Relaxed surfaces of GaSi2Fe3 (P-3m1)

Miller indices refer to the conventional cell with roughly a = 4.0 Å, c = 4.9 Å. A slab's termination, or an adsorbate's site, needn't be the most stable one. Unless it was free, the lattice is the bulk crystal's, which may come from another functional.

A (11-20) slab (18 Fe, 6 Ga and 12 Si atoms), relaxed in r2SCAN:
36
Lattice="4.816 0 0 0 6.7638 0 0 0 23.9028" pbc="T T F"
Ga 0 0 6.758
Fe 2.408 0 7.129
Si 3.246 2.239 7.099
Fe 0.868 2.27 7.088
Si 1.57 4.525 7.099
Fe 3.948 4.494 7.088
Si 1.591 1.123 9
Fe 3.982 1.114 9.038
Ga 0 3.382 9.017
Fe 0.834 5.65 9.038
Si 3.224 5.641 9
Fe 2.408 3.382 9.064
Ga 0 0 10.988
Fe 2.408 0 10.977
Si 3.226 2.245 10.973
Fe 0.862 2.253 10.972
Si 1.59 4.519 10.973
Fe 3.954 4.511 10.972
Si 1.59 1.137 12.93
Fe 3.954 1.129 12.931
Ga 0 3.382 12.915
Fe 2.408 3.382 12.926
Fe 0.862 5.635 12.931
Si 3.226 5.627 12.93
Fe 2.408 0 14.839
Ga 0 0 14.886
Fe 0.834 2.268 14.865
Si 3.224 2.259 14.903
Si 1.591 4.505 14.903
Fe 3.982 4.496 14.865
Si 1.57 1.143 16.804
Fe 3.948 1.112 16.814
Fe 2.408 3.382 16.773
Si 3.246 5.621 16.804
Fe 0.868 5.651 16.814
Ga 0 3.382 17.145

A (10-12) slab (18 Fe, 6 Ga and 12 Si atoms), relaxed in r2SCAN:
36
Lattice="3.9051 0 0 0 8.3032 0 0 0 24.0374" pbc="T T F"
Ga 0 2.817 6.837
Si 0 0.03 7.143
Fe 1.953 1.393 7.133
Si 0 5.567 7.135
Fe 1.953 6.919 7.149
Fe 1.953 4.248 7.178
Si 1.953 2.804 9.014
Ga 1.953 0.045 9.081
Fe 0 1.474 9.127
Fe 0 4.171 9.092
Si 1.953 5.57 9.08
Fe 0 6.931 9.079
Si 0 0.057 11.029
Fe 1.953 1.441 11.04
Si 0 2.822 11.045
Fe 1.953 4.165 10.987
Ga 0 5.577 11.043
Fe 1.953 7.003 11.083
Si 1.953 0.059 13.008
Fe 0 1.416 12.954
Ga 1.953 2.842 12.994
Si 1.953 5.596 12.992
Fe 0 6.978 12.998
Fe 0 4.254 13.05
Fe 1.953 4.247 14.945
Fe 1.953 6.945 14.911
Ga 0 0.071 14.956
Fe 1.953 1.488 14.958
Si 0 2.848 14.958
Si 0 5.614 15.023
Si 1.953 0.085 16.895
Fe 0 1.5 16.889
Si 1.953 2.851 16.902
Fe 0 4.171 16.859
Fe 0 7.025 16.904
Ga 1.953 5.601 17.2

A (22-41) slab (33 Fe, 11 Ga and 22 Si atoms), relaxed in r2SCAN with the first 26 atoms held:
66
Lattice="6.7638 0 0 3.3819 9.8279 0 0 0 24.4946" pbc="T T F"
Fe 6.764 6.304 10.248
Si 4.509 7.098 10.409
Fe 9.018 7.824 10.556
Ga 6.764 8.664 10.727
Fe 4.509 9.505 10.897
Si 5.637 0.402 11.044
Fe 3.382 1.196 11.205
Si 1.127 1.99 11.366
Fe 5.637 2.716 11.513
Ga 3.382 3.556 11.684
Fe 7.891 4.397 11.854
Si 5.637 5.122 12.001
Fe 3.382 5.916 12.162
Si 7.891 6.71 12.323
Fe 5.637 7.436 12.47
Ga 3.382 8.276 12.64
Fe 7.891 9.117 12.811
Si 2.255 0.015 12.958
Fe 6.764 0.808 13.119
Si 4.509 1.602 13.28
Fe 2.255 2.328 13.427
Ga 6.764 3.168 13.597
Fe 4.509 4.009 13.768
Si 2.255 4.734 13.915
Fe 6.764 5.528 14.076
Si 4.509 6.322 14.237
Fe 1.249 0.645 7.197
Si 5.665 1.299 7.328
Fe 3.341 1.902 7.506
Ga 3.346 4.347 7.532
Si 1.101 2.882 7.593
Fe 5.632 3.571 7.726
Fe 7.871 5.194 8.05
Si 5.622 5.914 8.195
Fe 3.379 6.615 8.395
Si 7.864 7.494 8.523
Fe 5.612 8.253 8.617
Ga 3.333 8.999 8.589
Fe 4.487 0.049 8.933
Si 2.257 0.773 9.188
Fe 6.758 1.565 9.35
Si 4.518 2.424 9.455
Fe 2.266 3.126 9.621
Ga 6.767 3.95 9.782
Fe 4.503 4.767 9.958
Si 2.258 5.494 10.073
Fe 9.02 7.061 14.37
Ga 6.759 7.888 14.543
Fe 4.491 8.698 14.692
Si 9.01 9.417 14.874
Fe 3.392 0.445 14.966
Si 1.143 1.184 15.185
Fe 5.643 1.969 15.336
Ga 3.397 2.83 15.731
Fe 7.881 3.61 15.736
Si 5.644 4.376 15.799
Fe 3.378 5.197 15.919
Si 7.893 5.938 16.142
Fe 5.638 6.657 16.269
Fe 7.858 8.28 16.607
Si 5.594 8.969 16.735
Ga 3.363 7.423 16.805
Fe 10.111 9.823 16.864
Si 4.527 0.724 17.002
Fe 2.293 1.344 17.2
Ga 6.891 2.299 17.476

A (10-13) slab (48 Fe, 16 Ga and 32 Si atoms), relaxed in r2SCAN:
96
Lattice="3.9051 0 0 0 22.4615 0 0 0 25.7419" pbc="T T F"
Ga 0 22.406 7.049
Fe 1.953 1.455 7.442
Fe 0 12.776 7.495
Si 0 2.736 7.596
Si 1.953 13.978 7.589
Fe 1.953 4.058 7.837
Fe 0 15.321 7.85
Si 0 5.437 8.071
Si 1.953 16.711 8.068
Ga 0 8.232 8.24
Ga 1.953 19.492 8.17
Fe 1.953 6.779 8.282
Fe 0 18.05 8.312
Fe 1.953 9.598 8.805
Fe 0 20.752 8.83
Si 0 10.934 8.958
Si 1.953 22.126 8.969
Fe 1.953 12.215 9.206
Fe 0 1.005 9.296
Si 1.953 2.389 9.534
Si 0 13.65 9.552
Fe 0 3.73 9.747
Fe 1.953 14.977 9.732
Ga 1.953 5.124 9.982
Ga 0 16.372 9.994
Fe 0 6.526 10.26
Fe 1.953 17.763 10.271
Si 1.953 7.855 10.37
Si 0 19.064 10.434
Fe 0 9.204 10.664
Fe 1.953 20.433 10.691
Si 1.953 10.56 10.919
Si 0 21.783 10.943
Fe 0 11.902 11.134
Fe 1.953 0.665 11.156
Ga 1.953 13.276 11.407
Ga 0 2.047 11.451
Fe 1.953 3.448 11.726
Fe 0 14.683 11.717
Si 0 4.797 11.899
Si 1.953 16.034 11.895
Fe 1.953 6.163 12.136
Fe 0 17.392 12.16
Si 0 7.531 12.369
Si 1.953 18.762 12.391
Fe 1.953 8.86 12.543
Fe 0 20.089 12.59
Ga 0 10.24 12.86
Ga 1.953 21.472 12.882
Fe 0 0.391 13.199
Fe 1.953 11.623 13.152
Si 1.953 1.719 13.372
Si 0 12.95 13.351
Fe 0 3.088 13.606
Fe 1.953 14.321 13.582
Si 1.953 4.454 13.842
Si 0 15.678 13.847
Fe 0 5.802 14.016
Fe 1.953 17.029 14.025
Ga 1.953 7.204 14.291
Ga 0 18.437 14.335
Fe 0 8.586 14.586
Fe 1.953 19.81 14.608
Si 1.953 9.93 14.799
Si 0 21.153 14.823
Fe 1.953 0.047 15.078
Fe 0 11.279 15.051
Si 1.953 12.648 15.308
Si 0 1.396 15.371
Fe 1.953 2.724 15.482
Fe 0 13.949 15.471
Ga 1.953 15.34 15.748
Ga 0 4.127 15.76
Fe 1.953 5.521 15.995
Fe 0 16.736 16.01
Si 0 6.862 16.208
Si 1.953 18.062 16.19
Fe 1.953 8.245 16.446
Fe 0 19.497 16.536
Si 0 9.586 16.772
Si 1.953 20.778 16.783
Fe 1.953 10.96 16.912
Fe 0 22.115 16.936
Fe 1.953 13.662 17.43
Ga 1.953 1.019 17.502
Fe 0 2.472 17.46
Ga 0 12.221 17.572
Si 1.953 3.813 17.671
Si 0 15.001 17.674
Fe 0 5.193 17.905
Fe 1.953 16.391 17.892
Si 1.953 6.514 18.146
Si 0 17.734 18.153
Fe 1.953 18.936 18.247
Fe 0 7.795 18.3
Ga 1.953 9.306 18.693

A (10-13) slab (24 Fe, 8 Ga and 16 Si atoms), relaxed in r2SCAN with the first 18 atoms held:
48
Lattice="3.9051 0 0 1.9526 11.2308 0 0 0 25.4505" pbc="T T F"
Si 3.905 7.519 10.652
Fe 1.953 8.855 10.838
Ga 3.905 10.241 11.129
Fe 3.905 0.396 11.421
Si 1.953 1.732 11.606
Fe 3.905 3.098 11.854
Si 1.953 4.463 12.103
Fe 3.905 5.799 12.288
Ga 1.953 7.186 12.58
Fe 3.905 8.572 12.871
Si 1.953 9.908 13.056
Fe 1.953 0.043 13.305
Si 3.905 1.408 13.553
Fe 1.953 2.744 13.738
Ga 3.905 4.13 14.03
Fe 1.953 5.517 14.321
Si 3.905 6.852 14.507
Fe 1.953 8.218 14.755
Fe 1.953 9.71 7.202
Si 3.905 10.905 7.299
Fe 3.905 1.015 7.549
Si 1.953 2.399 7.78
Fe 3.905 3.743 7.995
Ga 1.953 5.192 7.971
Fe 3.905 6.551 8.538
Si 1.953 7.881 8.679
Fe 3.905 9.159 8.925
Si 1.953 10.593 9.259
Fe 1.953 0.69 9.439
Ga 3.905 2.086 9.691
Fe 1.953 3.476 9.979
Si 3.905 4.806 10.099
Fe 1.953 6.149 10.398
Si 3.905 9.593 15.022
Fe 1.953 10.895 15.179
Ga 1.953 1.062 15.471
Fe 3.905 2.452 15.723
Si 1.953 3.792 15.941
Fe 3.905 5.179 16.178
Si 1.953 6.527 16.496
Fe 3.905 7.899 16.62
Fe 3.905 10.605 17.138
Ga 1.953 9.162 17.284
Si 3.905 0.705 17.385
Fe 1.953 2.104 17.62
Si 3.905 3.437 17.868
Fe 1.953 4.727 18.031
Ga 3.905 6.253 18.411

A (21-31) slab (54 Fe, 18 Ga and 36 Si atoms), relaxed in r2SCAN:
108
Lattice="6.2003 0 0 0.1028 16.6061 0 0 0 25.2592" pbc="T T F"
Si 2.86 15.458 7.246
Fe 1.871 0.943 7.381
Ga 3.657 2.703 7.439
Si 2.623 7.458 7.443
Ga 3.731 10.885 7.421
Fe 3.288 5.123 7.589
Fe 3.4 13.253 7.696
Fe 4.364 0.421 7.948
Fe 4.47 8.708 7.963
Si 5.025 6.489 8.147
Si 5.119 14.814 8.113
Fe 5.486 4.167 8.375
Fe 5.544 12.455 8.363
Si 6.159 1.927 8.464
Si 0.092 10.18 8.49
Ga 1.286 13.84 8.649
Fe 0.788 16.244 8.645
Ga 1.24 5.522 8.701
Fe 0.709 7.907 8.701
Fe 1.828 3.224 9.04
Fe 1.914 11.56 9.039
Si 2.57 9.266 9.295
Si 2.597 0.974 9.454
Fe 3.123 6.929 9.617
Fe 3.174 15.218 9.593
Si 3.717 4.625 9.779
Si 3.812 12.918 9.857
Fe 4.407 2.351 9.975
Fe 4.443 10.632 9.958
Ga 4.98 -0.002 10.182
Ga 5.018 8.309 10.208
Fe 5.612 5.975 10.362
Fe 5.683 14.274 10.351
Si 0.05 3.714 10.557
Si 0.092 11.996 10.55
Fe 0.642 1.384 10.766
Fe 0.7 9.699 10.77
Si 1.275 7.387 10.951
Si 1.345 15.682 10.963
Fe 1.925 5.126 11.188
Fe 1.979 13.425 11.188
Ga 2.49 2.798 11.353
Ga 2.553 11.086 11.361
Fe 3.082 0.439 11.624
Fe 3.115 8.746 11.603
Si 3.791 6.467 11.834
Si 3.845 14.767 11.827
Fe 4.377 4.164 12.013
Fe 4.436 12.463 12.028
Si 4.982 1.854 12.211
Si 5.026 10.15 12.201
Fe 5.75 16.195 12.443
Fe 5.7 7.89 12.456
Ga 0.05 5.546 12.63
Ga 0.104 13.853 12.629
Fe 0.605 3.205 12.817
Fe 0.654 11.509 12.804
Si 1.27 0.939 13.049
Si 1.329 9.249 13.058
Fe 1.918 6.937 13.231
Fe 1.978 15.235 13.246
Si 2.51 4.632 13.432
Si 2.563 12.932 13.425
Fe 3.169 2.354 13.635
Fe 3.24 10.653 13.657
Ga 3.802 8.313 13.898
Ga 3.864 16.601 13.906
Fe 4.376 5.974 14.071
Fe 4.429 14.273 14.071
Si 5.01 3.717 14.296
Si 5.08 12.012 14.308
Fe 5.609 1.41 14.493
Fe 5.655 9.7 14.489
Si 0.063 7.403 14.709
Si 0.104 15.685 14.702
Fe 0.672 5.125 14.908
Fe 0.742 13.424 14.898
Ga 1.271 2.795 15.077
Ga 1.337 11.09 15.052
Fe 1.844 0.442 15.284
Fe 1.912 8.768 15.301
Si 2.543 6.482 15.402
Si 2.638 14.774 15.48
Fe 3.231 12.47 15.642
Fe 3.181 4.181 15.666
Si 3.655 1.819 15.805
Si 3.784 10.134 15.964
Fe 4.44 7.839 16.22
Fe 4.527 16.175 16.219
Fe 5.567 3.155 16.614
Ga 5.068 5.559 16.611
Fe 5.646 11.493 16.559
Ga 5.114 13.877 16.558
Si 0.093 0.866 16.795
Si 0.062 9.219 16.769
Fe 0.811 6.945 16.897
Fe 0.869 15.232 16.885
Si 1.236 4.586 17.147
Si 1.33 12.91 17.112
Fe 1.888 2.372 17.311
Fe 1.884 10.691 17.296
Fe 2.954 6.146 17.563
Fe 3.066 14.276 17.67
Ga 2.595 0.091 17.82
Ga 2.624 8.514 17.838
Si 3.731 11.941 17.817
Fe 4.38 1.85 17.878
Si 3.495 3.941 18.013

A (10-11) slab (30 Fe, 10 Ga and 20 Si atoms), relaxed in r2SCAN:
60
Lattice="6.2003 0 0 -2.4595 7.4128 0 0 0 27.9784" pbc="T T F"
Fe 1.406 0.458 7.335
Si -0.01 2.256 7.606
Si -1.133 5.595 7.604
Ga 3.691 1.189 8.07
Fe 4.37 3.51 8.118
Ga 2.403 4.944 8.115
Fe 3.234 7.234 8.112
Fe 1.921 2.676 8.851
Fe 0.654 6.417 8.867
Si 0.076 4.137 9.351
Si 1.29 0.434 9.525
Fe 5.581 1.845 9.86
Fe -1.845 5.565 9.866
Si 3.751 3.306 10.311
Si 2.518 7.003 10.317
Fe 1.948 4.762 10.749
Fe 3.189 1.056 10.785
Ga 1.284 2.492 11.193
Ga 0.057 6.182 11.205
Fe -0.614 3.909 11.643
Fe 0.616 0.206 11.693
Si 5.012 1.664 12.161
Si 3.77 5.364 12.152
Fe 3.148 3.103 12.605
Fe 1.92 6.808 12.61
Si 1.296 4.546 13.037
Si 2.527 0.836 13.051
Fe 0.726 2.297 13.553
Fe -0.506 6.005 13.559
Ga 0.047 0.015 14.007
Ga -1.173 3.726 13.971
Fe 4.347 1.443 14.426
Fe 3.119 5.148 14.419
Si 2.546 2.904 14.928
Si 1.318 6.607 14.941
Fe 1.926 0.637 15.373
Fe 0.694 4.345 15.368
Si 0.062 2.077 15.817
Si -1.156 5.789 15.827
Fe 4.457 3.535 16.285
Fe 3.228 7.244 16.335
Ga 3.79 1.249 16.785
Ga 2.557 4.971 16.774
Fe 1.885 2.684 17.193
Fe 0.665 6.391 17.23
Si 1.322 0.435 17.668
Si 0.095 4.151 17.661
Fe -0.508 1.896 18.118
Fe -1.741 5.588 18.113
Si 3.783 3.306 18.453
Si 2.538 7.016 18.627
Fe 3.152 1.064 19.127
Fe 1.96 4.737 19.112
Fe 0.704 0.23 19.86
Ga 1.383 2.552 19.909
Fe -0.62 3.919 19.867
Ga 0.211 6.209 19.863
Si 5.083 1.485 20.373
Si 3.747 5.559 20.374
Fe 3.667 3.282 20.644

A (20-21) slab (42 Fe, 14 Ga and 28 Si atoms), relaxed in r2SCAN:
84
Lattice="7.8102 0 0 1.9526 10.2084 0 0 0 25.3083" pbc="T T F"
Fe 7.8 2.012 7.459
Ga 3.909 4.2 7.509
Fe 2.18 5.885 7.453
Fe 5.623 5.899 7.457
Ga 7.806 4.581 7.58
Si 2.132 1.2 7.866
Si 5.668 1.197 7.853
Si 1.887 8.094 7.874
Si 5.929 8.103 7.86
Fe 7.817 0.135 8.612
Fe 1.903 3.414 8.605
Fe 5.909 3.407 8.603
Fe 3.9 6.659 8.558
Fe 3.902 0.063 8.692
Fe 7.815 6.767 8.67
Ga 3.891 9.052 9.261
Ga 7.827 9.082 9.332
Si 3.901 2.35 9.416
Si 7.819 2.362 9.613
Si 1.897 5.637 9.599
Si 5.912 5.638 9.598
Fe 5.864 1.128 10.245
Fe 1.974 7.93 10.24
Fe 5.834 7.922 10.234
Fe 1.949 1.132 10.251
Fe 3.902 4.624 10.258
Fe 7.812 4.595 10.341
Si 0.007 0.01 11.028
Si 3.899 0.002 11.033
Ga 5.836 3.41 11.031
Ga 1.973 3.41 11.054
Si 3.907 6.845 11.078
Si 7.807 6.864 11.058
Fe 3.904 2.236 11.824
Fe 7.813 9.143 11.849
Fe 3.902 9.15 11.835
Fe 7.812 2.246 11.875
Fe 1.955 5.7 11.89
Fe 5.855 5.697 11.886
Si 5.856 1.157 12.629
Si 3.903 4.566 12.646
Ga 5.852 7.967 12.65
Si 1.954 1.161 12.662
Si 7.812 4.57 12.679
Ga 1.958 7.968 12.659
Fe 3.903 0.027 13.419
Fe 7.812 0.029 13.422
Fe 5.856 3.481 13.434
Fe 1.954 3.491 13.484
Fe 3.908 6.785 13.473
Fe 7.808 6.793 13.459
Si 3.903 9.09 14.23
Ga 3.884 2.317 14.254
Ga 7.832 2.317 14.277
Si 1.959 5.724 14.276
Si 5.85 5.717 14.28
Si 7.813 9.072 14.251
Fe 1.955 1.103 15.05
Fe 5.856 1.132 14.967
Fe 3.908 4.595 15.057
Fe 7.804 4.599 15.063
Fe 1.976 8.014 15.075
Fe 5.836 8.005 15.068
Si 3.96 0.09 15.709
Si 7.756 0.089 15.71
Si 5.849 3.365 15.695
Si 1.957 3.377 15.892
Ga 3.919 6.883 16.047
Ga 7.794 6.853 15.977
Fe 1.955 5.664 16.616
Fe 7.806 9.169 16.638
Fe 3.955 2.313 16.703
Fe 7.759 2.32 16.705
Fe 5.851 5.592 16.696
Fe 3.91 9.276 16.75
Si 3.726 4.527 17.443
Si 1.881 7.832 17.449
Si 5.923 7.841 17.435
Si 7.999 4.53 17.456
Ga 5.862 1.146 17.728
Ga 1.949 1.527 17.799
Fe 5.867 3.715 17.849
Fe 2.188 10.036 17.852
Fe 5.63 10.051 17.856

A (10-10) slab (30 Fe, 10 Ga and 20 Si atoms), relaxed in r2SCAN:
60
Lattice="4.816 0 0 0 7.8102 0 0 0 31.0496" pbc="T T F"
Ga 0.149 0 6.897
Fe 2.56 0 7.302
Si 1.541 1.905 8.203
Fe 3.947 1.912 8.209
Si 1.544 5.905 8.203
Fe 3.949 5.895 8.209
Fe 0.856 3.906 9.188
Si 3.255 3.904 9.261
Fe 0.824 -0.001 9.389
Si 3.227 7.809 9.416
Ga 4.812 1.975 10.448
Ga 4.812 5.835 10.448
Fe 2.404 1.975 10.456
Fe 2.404 5.835 10.457
Si 1.587 3.905 11.542
Si 1.597 -0.001 11.587
Fe 3.958 0 11.597
Fe 3.953 3.905 11.578
Fe 0.855 1.961 12.701
Si 3.214 1.955 12.71
Fe 0.855 5.849 12.702
Si 3.214 5.855 12.711
Fe 2.407 0 13.834
Ga 0 3.906 13.834
Fe 2.407 3.905 13.83
Ga 0.003 7.809 13.839
Si 1.597 1.954 14.959
Fe 3.957 1.953 14.96
Si 1.598 5.856 14.962
Fe 3.957 5.857 14.961
Fe 0.859 -0.001 16.089
Fe 0.859 3.906 16.088
Si 3.218 3.907 16.087
Si 3.219 7.808 16.09
Fe 2.409 1.952 17.216
Ga 4.813 1.953 17.211
Ga 0 5.857 17.215
Fe 2.409 5.858 17.22
Si 1.602 3.908 18.339
Fe 3.961 3.914 18.348
Si 1.602 7.808 18.339
Fe 3.961 7.802 18.348
Fe 0.858 1.953 19.452
Si 3.219 1.953 19.462
Fe 0.863 5.858 19.471
Si 3.229 5.858 19.508
Ga 0.004 3.928 20.602
Fe 2.412 3.928 20.593
Ga 0.004 7.788 20.602
Fe 2.412 7.788 20.593
Si 1.589 1.953 21.634
Fe 3.992 1.953 21.661
Si 1.561 5.859 21.788
Fe 3.96 5.857 21.862
Fe 0.869 0.04 22.84
Si 3.275 0.048 22.846
Fe 0.867 3.868 22.841
Si 3.272 3.857 22.846
Fe 2.256 1.952 23.748
Ga 4.667 1.952 24.153

A (0001) slab (18 Fe, 6 Ga and 12 Si atoms), relaxed in r2SCAN with the first 14 atoms held:
36
Lattice="3.9051 0 0 0 6.7638 0 0 0 28.5879" pbc="T T F"
Fe 1.953 1.127 11.886
Fe 0 4.509 11.886
Si 0 2.255 12.626
Si 1.953 5.637 12.626
Fe 0 0 13.436
Fe 1.953 3.382 13.436
Si 1.953 1.127 14.246
Si 0 4.509 14.246
Fe 0 2.255 14.987
Fe 1.953 5.637 14.987
Ga 0 0 15.844
Ga 1.953 3.382 15.844
Fe 1.953 1.127 16.702
Fe 0 4.509 16.702
Fe 1.953 1.14 7.308
Si 0 2.301 7.767
Si 1.953 5.641 7.861
Fe 0 0.015 8.586
Fe 1.953 3.398 8.564
Si 0 4.532 9.37
Si 1.953 1.104 9.518
Fe 0 2.273 10.179
Fe 1.953 5.617 10.184
Ga 1.953 3.387 11.016
Ga 0 6.756 11.02
Si 0 2.243 17.45
Si 1.953 5.642 17.489
Fe 0 0.008 18.283
Fe 1.953 3.363 18.25
Si 0 4.519 18.923
Si 1.953 1.098 19.11
Fe 0 2.299 19.801
Fe 1.953 5.55 19.897
Ga 0 0.154 20.83
Ga 1.953 3.148 20.948
Fe 0 4.53 21.072
